Relaxed structures from a DFT study of self-trapped holes (a peroxide at charge +2) in amorphous In-Ga-Zn oxide (In:Ga:Zn = 1:3:6)

They can include metastable forms and reference structures, such as a clean host or a free molecule. Learned potentials proposed many of the starting structures, and made any amorphous part.

A periodic cell (Ga21In7O84Zn42, charge +2), relaxed in r2SCAN:
154
Lattice="12.533 0 0 0 12.533 0 0 0 12.533" pbc="T T T"
Zn 12.256 8.667 0.07
Ga 12.336 5.508 0.241
Ga 5.686 9.798 0.159
Zn 7.919 0.025 0.263
Zn 9.864 10.277 0.378
O 1.577 5.038 0.452
In 8.193 4.642 0.574
Zn 2.78 10.938 0.577
Zn 10.354 2.737 0.651
O 6.14 4.946 0.739
O 3.71 7.457 0.853
O 8.179 9.492 0.905
O 11.723 10.442 0.858
O 11 0.984 1.078
O 11.335 4.318 1.21
O 12.068 7.097 1.24
O 8.509 2.811 1.449
Zn 4.893 0.996 1.455
Zn 2.664 6.027 1.634
O 1.887 9.63 1.639
O 3.088 0.087 1.656
O 6.756 0.268 1.744
O 5.052 10.102 1.852
O 8.757 5.902 2.172
Zn 10.426 6.758 2.226
Zn 5.462 4.265 2.376
Zn 0.266 10.367 2.466
In 3.474 8.781 2.643
Zn 7.342 1.915 2.665
O 5.176 2.419 2.73
Zn 8.111 8.866 2.708
Ga 11.372 0.836 2.889
Zn 6.027 11.406 2.928
O 0.342 12.296 2.906
Zn 12.05 4.127 3.007
O 3.991 5.324 3.009
Zn 0.311 7.41 3.101
O 9.99 8.492 3.058
O 2.109 6.981 3.334
Ga 2.158 12.451 3.272
O 9.777 0.249 3.604
O 11.596 5.971 3.691
O 11.306 2.457 3.803
O 7.521 10.458 3.831
O 1.255 4.064 3.878
Ga 8.122 5.915 3.915
O 6.58 4.906 3.984
O 7.293 7.586 3.954
O 0.038 9.184 3.977
Zn 5.35 6.479 4.127
O 2.489 1.434 4.247
Ga 2.523 5.312 4.205
O 5.086 0.129 4.261
Ga 4.28 1.838 4.258
O 4.557 8.283 4.291
O 2.584 10.93 4.273
Ga 8.974 11.427 4.468
O 7.588 2.006 4.571
Zn 9.524 2.075 4.619
Ga 10.823 8.914 4.592
Zn 1.05 2.565 5.05
In 6.437 9.005 5.322
Zn 1.345 9.84 5.332
Zn 6.557 3.44 5.36
O 9.274 5.42 5.359
Ga 11.11 5.912 5.445
O 10.128 10.362 5.458
Zn 6.503 0.19 5.583
O 4.671 3.005 5.613
Zn 3.9 11.49 5.576
O 3.214 5.516 5.874
O 11.125 7.681 5.938
Zn 3.644 7.471 6.039
O 5.583 10.763 6.124
O 8.328 12.138 6.053
O 0.029 1.281 6.287
O 5.607 7.18 6.272
O 11.828 4.665 6.516
O 2.224 8.568 6.483
O 9.507 2.666 6.617
O 1.917 3.251 6.915
Ga 3.684 3.9 6.936
O 7.121 4.483 6.925
O 7.814 9.346 6.921
O 0.26 10.501 6.92
O 3.449 0.214 6.99
Zn 11.438 2.759 7.016
Ga 8.957 4.437 6.971
Ga 9.235 10.695 7.227
Ga 12.194 12.22 7.241
O 6.41 1.108 7.33
Zn 1.964 1.346 7.351
Zn 11.656 8.818 7.355
Ga 6.101 5.924 7.451
In 8.486 0.999 7.662
Zn 0.752 4.621 7.826
Zn 6.451 10.64 7.845
O 10.44 12.18 7.793
Ga 4.741 0.954 8.056
Zn 1.668 9.207 8.125
O 4.603 5.102 8.167
O 10.061 9.367 8.342
Zn 8.379 8.28 8.418
O 4.078 2.593 8.512
O 0.777 0.401 8.68
O 9.436 5.027 8.684
O 8.041 11.54 8.663
O 11.99 3.366 8.842
O 7.067 6.72 8.857
O 12.528 8.377 9.044
O 5.3 9.655 8.992
O 1.552 5.829 9.084
O 9.356 1.595 9.448
Zn 3.401 5.951 9.484
O 2.379 10.275 9.465
O 4.742 12.389 9.633
Zn 0.127 1.87 9.695
Zn 5.131 3.672 9.692
Ga 7.994 5.383 9.793
Ga 4.091 10.615 9.899
Zn 10.107 12.372 9.863
O 7.049 3.806 10.001
Zn 5.96 8.182 10.006
Zn 11.068 9.488 10.025
Zn 1.083 11.508 9.996
Zn 10.792 4.316 10.062
Ga 0.463 6.919 10.105
O 7.868 8.945 10.162
O 4.218 7.338 10.498
Zn 7.881 10.844 10.473
O 11.692 11.381 10.463
Ga 8.265 2.503 10.607
O 4.035 4.658 11.014
O 11.862 5.704 10.983
Ga 5.637 0.378 11.158
O 1.594 2.285 11.311
O 7.201 1.275 11.387
O 9.545 3.528 11.483
O 8.306 6.025 11.491
O 1.125 7.908 11.51
O 0.135 1.989 11.636
Zn 2.409 4.007 11.666
Zn 2.942 8.344 11.722
O 10.44 8.712 11.672
O 3.979 10.087 11.745
O 9.265 11.74 11.684
O 6.404 11.271 11.758
In 8.419 8.028 11.944
O 1.544 11.943 11.889
O 4.459 1.338 12.14
O 6.229 8.109 12.13
In 5.047 6.291 12.209
Zn 2.634 0.933 12.274
In 12.074 12.287 12.391

A periodic cell (Ga21In7O84Zn42, charge +2), relaxed in HSE06:
154
Lattice="12.533 0 0 0 12.533 0 0 0 12.533" pbc="T T T"
Zn 12.233 8.645 0.072
Ga 5.659 9.795 0.142
Zn 7.897 0.02 0.243
Ga 12.335 5.502 0.244
O 1.574 5.047 0.445
Zn 9.869 10.265 0.351
In 8.178 4.653 0.574
Zn 2.776 10.939 0.592
Zn 10.341 2.743 0.656
O 6.134 4.965 0.726
O 3.712 7.447 0.842
O 8.207 9.45 0.904
O 11.725 10.433 0.861
O 11.007 0.981 1.066
O 11.346 4.311 1.212
O 12.066 7.084 1.247
O 8.491 2.825 1.43
Zn 4.894 1.004 1.457
Zn 2.659 6.026 1.632
O 3.087 0.091 1.671
O 6.75 0.262 1.739
O 1.914 9.631 1.671
O 5.055 10.089 1.842
O 8.757 5.885 2.179
Zn 10.433 6.73 2.246
Zn 5.456 4.276 2.366
Zn 0.278 10.368 2.469
In 3.497 8.751 2.623
Zn 7.339 1.912 2.654
O 5.182 2.428 2.726
Zn 8.126 8.857 2.716
Ga 11.366 0.829 2.877
Zn 6.038 11.393 2.921
O 0.343 12.304 2.892
Zn 12.054 4.112 3.015
O 3.989 5.327 3.001
Zn 0.311 7.407 3.111
O 9.988 8.453 3.088
O 2.108 6.972 3.328
Ga 2.151 12.464 3.282
O 9.786 0.225 3.604
O 11.606 5.959 3.706
O 11.287 2.445 3.784
O 7.531 10.452 3.83
O 1.265 4.063 3.878
Ga 8.122 5.916 3.917
O 6.585 4.908 3.975
O 7.29 7.581 3.963
O 0.031 9.182 3.978
Zn 5.352 6.473 4.138
O 2.506 1.449 4.237
Ga 2.529 5.31 4.197
O 5.098 0.134 4.258
Ga 4.295 1.838 4.253
O 4.557 8.278 4.279
O 2.56 10.971 4.308
Ga 8.978 11.416 4.474
O 7.592 2.006 4.56
Zn 9.526 2.057 4.622
Ga 10.825 8.905 4.603
Zn 1.09 2.576 5.068
Zn 6.562 3.446 5.346
In 6.439 8.994 5.321
Zn 1.339 9.846 5.336
O 9.272 5.424 5.366
Ga 11.107 5.909 5.452
O 10.122 10.348 5.461
Zn 6.513 0.196 5.58
O 4.68 3 5.61
Zn 3.91 11.504 5.579
O 3.229 5.514 5.856
O 11.135 7.674 5.942
Zn 3.633 7.475 6.026
O 5.589 10.748 6.104
O 8.339 12.138 6.052
O 0.037 1.287 6.298
O 5.604 7.186 6.273
O 11.833 4.666 6.515
O 2.232 8.588 6.491
O 9.5 2.665 6.624
O 1.933 3.254 6.925
Ga 3.699 3.898 6.93
O 7.12 4.496 6.912
O 7.815 9.344 6.913
O 0.25 10.51 6.928
O 3.464 0.227 6.995
Zn 11.434 2.766 7.018
Ga 8.949 4.435 6.971
Ga 9.237 10.694 7.228
Ga 12.193 12.229 7.249
O 6.423 1.086 7.338
Zn 1.97 1.343 7.362
Ga 6.098 5.928 7.446
Zn 11.65 8.818 7.359
In 8.492 0.989 7.662
Zn 0.753 4.62 7.832
Zn 6.455 10.636 7.826
O 10.441 12.182 7.791
Ga 4.753 0.962 8.057
Zn 1.658 9.232 8.127
O 4.601 5.109 8.156
O 10.06 9.371 8.342
Zn 8.38 8.282 8.411
O 4.103 2.6 8.503
O 0.771 0.411 8.685
O 9.423 5.032 8.68
O 8.054 11.531 8.659
O 11.985 3.371 8.845
O 7.064 6.714 8.853
O 12.53 8.377 9.043
O 5.313 9.683 9.011
O 1.548 5.835 9.091
O 9.335 1.586 9.445
Zn 3.401 5.946 9.482
O 2.382 10.312 9.451
O 4.742 12.401 9.635
Zn 0.123 1.881 9.7
Zn 5.129 3.688 9.695
Ga 7.99 5.384 9.795
Ga 4.088 10.633 9.897
Zn 10.079 12.355 9.863
O 7.05 3.81 9.998
Zn 5.953 8.184 9.995
Zn 11.079 9.495 10.02
Zn 1.088 11.533 10.016
Zn 10.785 4.331 10.061
Ga 0.462 6.924 10.108
O 7.867 8.932 10.157
O 4.217 7.337 10.495
Zn 7.848 10.829 10.466
O 11.688 11.399 10.479
Ga 8.258 2.504 10.603
O 4.037 4.669 11.017
O 11.865 5.71 10.987
Ga 5.625 0.384 11.162
O 7.189 1.276 11.374
O 1.594 2.282 11.353
O 9.533 3.53 11.476
O 8.302 6.029 11.493
O 1.118 7.923 11.501
O 0.169 1.993 11.628
Zn 2.413 4.01 11.674
Zn 2.94 8.337 11.713
O 10.436 8.702 11.653
O 3.963 10.091 11.739
O 9.241 11.718 11.673
O 6.383 11.27 11.755
In 8.415 8.027 11.931
O 1.536 11.947 11.913
O 4.45 1.327 12.146
O 6.222 8.116 12.117
In 5.048 6.302 12.199
Zn 2.618 0.942 12.329
In 12.076 12.273 12.405

A periodic cell (Ga21In7O84Zn42, charge +1, net moment 1 μB), relaxed in HSE06:
154
Lattice="12.533 0 0 0 12.533 0 0 0 12.533" pbc="T T T"
Zn 12.167 8.618 0.068
Ga 5.648 9.829 0.138
Ga 12.385 5.486 0.215
Zn 8.104 0.518 0.355
Zn 10.501 2.644 0.426
O 1.644 5.137 0.38
In 8.204 4.519 0.543
Zn 9.761 10.226 0.469
Zn 2.631 11.031 0.52
O 6.177 4.939 0.753
O 3.754 7.494 0.872
O 8.141 9.368 0.946
O 11.642 10.376 0.917
O 11.421 4.225 1.132
O 11.299 1.059 1.185
O 8.486 2.516 1.189
O 12.033 7.043 1.238
Zn 4.809 0.971 1.467
Zn 2.676 6.081 1.629
O 1.901 9.657 1.641
O 3.011 0.086 1.685
O 6.711 0.29 1.709
O 5.099 10.087 1.86
O 8.803 5.661 2.214
Zn 10.411 6.646 2.242
Zn 5.443 4.251 2.374
Zn 0.267 10.362 2.466
In 3.499 8.848 2.639
Zn 7.315 1.891 2.676
O 5.156 2.404 2.736
Zn 8.096 8.826 2.756
Zn 6.082 11.412 2.89
Ga 11.449 0.812 2.979
Zn 12.092 4.063 2.96
O 3.992 5.338 2.978
Zn 0.299 7.373 3.09
O 9.954 8.357 3.098
O 0.334 12.196 3.166
O 2.104 6.982 3.337
Ga 2.163 12.413 3.32
O 9.801 0.24 3.597
O 11.622 5.895 3.683
O 11.378 2.444 3.869
O 1.299 4.036 3.851
Ga 8.113 5.859 3.924
O 7.536 10.45 3.85
O 6.545 4.909 3.988
O 7.289 7.535 3.979
O 0.016 9.141 3.964
Zn 5.336 6.483 4.111
Ga 2.534 5.308 4.177
O 5.119 0.106 4.284
O 2.521 1.397 4.285
Ga 4.306 1.805 4.283
O 4.562 8.287 4.281
O 2.623 10.878 4.293
O 7.7 2.165 4.5
Ga 8.998 11.428 4.467
Zn 9.593 2.118 4.633
Ga 10.811 8.868 4.587
Zn 1.08 2.556 5.058
In 6.429 8.982 5.344
Zn 1.325 9.812 5.319
Zn 6.566 3.449 5.365
O 9.285 5.395 5.36
Ga 11.126 5.867 5.433
O 10.107 10.316 5.442
O 4.693 2.997 5.615
Zn 3.875 11.476 5.626
Zn 6.442 12.524 5.678
O 3.248 5.517 5.831
O 11.153 7.638 5.917
Zn 3.628 7.476 6.033
O 8.327 12.127 6.039
O 5.559 10.717 6.177
O 0.058 1.29 6.303
O 5.597 7.207 6.299
O 11.831 4.653 6.538
O 2.23 8.59 6.511
O 9.524 2.662 6.655
O 1.947 3.268 6.918
Ga 3.706 3.907 6.922
O 7.136 4.521 6.918
O 7.795 9.353 6.928
O 0.26 10.507 6.917
O 3.448 0.231 7.013
Ga 8.968 4.431 6.978
Zn 11.464 2.739 7.096
Ga 9.241 10.684 7.234
O 6.407 1.073 7.322
Zn 11.666 8.786 7.334
Ga 12.239 12.239 7.256
Zn 1.956 1.368 7.417
Ga 6.111 5.947 7.461
In 8.471 0.974 7.633
O 10.458 12.193 7.73
Zn 0.77 4.618 7.849
Zn 6.465 10.601 7.925
Ga 4.746 0.956 8.079
O 4.604 5.127 8.147
Zn 1.651 9.27 8.139
O 10.056 9.321 8.29
Zn 8.357 8.304 8.444
O 4.115 2.61 8.492
O 0.734 0.466 8.721
O 9.433 5.054 8.68
O 8.073 11.532 8.671
O 12.056 3.371 8.872
O 7.068 6.744 8.877
O 12.526 8.339 9.018
O 5.218 9.648 8.981
O 1.586 5.839 9.1
O 9.325 1.617 9.389
Zn 3.436 5.985 9.494
O 2.34 10.365 9.469
O 4.763 12.387 9.632
Zn 10.356 0.021 9.742
Zn 5.128 3.7 9.683
Ga 8.002 5.4 9.803
Zn 0.371 2.045 9.937
O 7.05 3.826 9.934
Ga 4.056 10.645 9.911
Zn 10.812 4.337 10.015
Zn 5.935 8.238 10.025
Zn 11.027 9.407 9.993
Zn 1.025 11.575 10.037
Ga 0.49 6.923 10.108
O 7.871 9.044 10.172
O 11.622 11.238 10.377
Ga 8.239 2.526 10.537
O 4.189 7.38 10.529
Zn 8.013 10.981 10.573
O 4.138 4.726 11.027
O 11.87 5.718 10.972
O 11.392 1.484 11.127
Ga 5.633 0.319 11.204
O 7.181 1.272 11.281
O 1.616 2.444 11.288
O 9.474 3.597 11.429
O 8.245 6.024 11.514
O 1.092 7.955 11.507
Zn 2.484 4.031 11.615
O 10.377 8.699 11.67
O 6.398 11.223 11.701
Zn 2.922 8.355 11.765
O 3.915 10.144 11.764
In 8.371 8.025 11.906
O 9.343 11.853 11.921
O 1.328 12.052 11.934
O 6.196 8.136 12.095
Zn 2.48 1.062 12.22
O 4.389 1.208 12.151
In 5.076 6.312 12.225
In 11.759 12.164 12.328
